Relaxed structures from a DFT study of the aqueous cleavage of the Ge-O bond of Ge(OGeH3)(OH)2-OGeH3 (a cluster model of GeO2) by water; 3 further explicit waters

They can include metastable forms and fragments. Learned potentials proposed many of the starting structures.

The reactants' complex (3 Ge, 16 H and 8 O atoms, singlet), relaxed in B3LYP-D4 in a continuum of water:
27
pbc="F F F"
O 1.491 -1.865 0.633
Ge 1.218 -0.127 0.842
O 0.18 0.254 2.229
O 2.753 0.646 1.199
Ge 4.045 1.275 0.072
O 0.514 0.49 -0.673
Ge 0.07 2.222 -1.086
O -3.217 0.182 -0.395
O -2.217 -0.986 1.848
O -0.975 -2.967 0.299
O -1.29 -1.184 -1.821
H 0.626 -2.347 0.524
H -0.709 -0.179 2.148
H 5.347 0.635 0.573
H 3.682 0.843 -1.356
H 4.039 2.801 0.242
H 1.325 3.075 -0.855
H -0.339 2.134 -2.559
H -1.092 2.625 -0.165
H -2.604 -0.278 -1.017
H -2.943 1.112 -0.425
H -2.669 -0.517 1.098
H -2.874 -1.068 2.555
H -1.143 -2.516 -0.557
H -1.466 -2.408 0.943
H -0.552 -0.602 -1.51
H -1.199 -1.25 -2.783

The products' complex (3 Ge, 16 H and 8 O atoms, singlet), relaxed in B3LYP-D4 in a continuum of water:
27
pbc="F F F"
O -0.951 -0.389 -2.531
Ge -1.517 -0.888 -0.933
O -2.738 -2.169 -1.134
O -0.169 -1.657 -0.079
Ge -0.207 -2.858 1.308
O -0.361 1.818 1.291
Ge 0.239 1.017 2.82
O -2.222 0.443 -0.008
O 1.619 2.003 -0.58
O -0.186 2.202 -2.609
O 2.285 -0.601 -0.612
H -0.678 0.569 -2.567
H -3.545 -1.855 -1.573
H -0.688 -4.193 0.721
H 1.252 -2.901 1.773
H -1.166 -2.301 2.369
H 1.219 -0.097 2.424
H -1.038 0.479 3.476
H 0.922 2.099 3.675
H 1.405 -1.016 -0.433
H -1.522 0.973 0.479
H 1.957 1.066 -0.612
H 0.377 1.959 0.647
H 0.534 2.222 -1.931
H 0.247 2.425 -3.447
H 2.393 2.571 -0.446
H 2.538 -0.92 -1.491

An intermediate (3 Ge, 16 H and 8 O atoms, singlet), relaxed in B3LYP-D4 in a continuum of water:
27
pbc="F F F"
O -1.135 -0.421 -1.368
Ge -1.271 0.299 0.278
O -2.872 0.497 1.066
O 0.151 0.113 1.346
Ge 0.923 1.515 2.236
O -1.065 2.029 -0.213
Ge -0.071 2.743 -1.543
O -1.716 -1.79 0.832
O 1.415 -0.72 -2.428
O 2.075 -1.488 0.174
O 0.297 -3.488 0.542
H -1.437 -1.343 -1.391
H -3.127 1.432 1.009
H 1.808 0.808 3.274
H -0.199 2.338 2.883
H 1.75 2.332 1.234
H -0.776 2.461 -2.882
H 1.336 2.122 -1.512
H -0.033 4.247 -1.227
H -0.96 -2.446 0.735
H -2.022 -1.861 1.75
H 0.498 -0.541 -2.112
H 1.778 0.156 -2.626
H 1.441 -0.886 0.631
H 1.98 -1.238 -0.774
H 0.199 -4.022 -0.262
H 1.034 -2.848 0.349

An intermediate (3 Ge, 16 H and 8 O atoms, singlet), relaxed in B3LYP-D4 in a continuum of water:
27
pbc="F F F"
O -2.1 -1.234 -0.453
Ge -0.906 0.153 -0.978
O -1.73 0.154 -2.604
O 0.136 1.597 -1.517
Ge 0.857 2.93 -0.556
O 0.548 -0.955 -0.797
Ge 2.13 -0.67 -1.672
O 0.346 0.636 2.605
O -1.406 1.033 0.555
O -1.613 -2.695 1.677
O 0.737 -1.707 1.607
H -2.291 -1.817 -1.203
H -1.325 0.849 -3.146
H 1.814 3.645 -1.529
H -0.256 3.887 -0.083
H 1.636 2.364 0.647
H 1.814 -0.372 -3.143
H 2.851 -2.019 -1.501
H 2.9 0.463 -0.98
H -0.267 0.903 1.87
H 0.671 -0.804 2.085
H -2.154 0.566 0.96
H 1.113 1.224 2.518
H -1.883 -2.145 0.876
H -2.159 -2.377 2.413
H -0.178 -2.161 1.754
H 0.715 -1.447 0.596

An intermediate (3 Ge, 16 H and 8 O atoms, singlet), relaxed in B3LYP-D4 in a continuum of water:
27
pbc="F F F"
O 1.902 0.195 0.237
Ge 0.527 -0.244 1.329
O 1.424 0.403 2.811
O -0.883 0.86 1.455
Ge -2.63 0.373 1.208
O -0.345 -0.975 -0.373
Ge -0.138 -2.672 -1.084
O 2.139 0.26 -2.481
O 0.335 -1.95 1.879
O -0.551 2.946 -0.329
O -0.528 0.895 -2.202
H 2.591 0.652 0.745
H 0.814 0.54 3.551
H -2.776 -1.104 1.595
H -2.99 0.637 -0.261
H -3.394 1.305 2.161
H 1.33 -3.056 -0.884
H -0.52 -2.487 -2.558
H -1.117 -3.558 -0.311
H 2.78 0.95 -2.709
H -0.531 1.7 -1.631
H 0.774 -2.067 2.736
H 2.133 0.228 -1.493
H -0.61 2.282 0.398
H 0.319 3.359 -0.223
H 0.411 0.792 -2.484
H -0.467 -0.264 -1.084
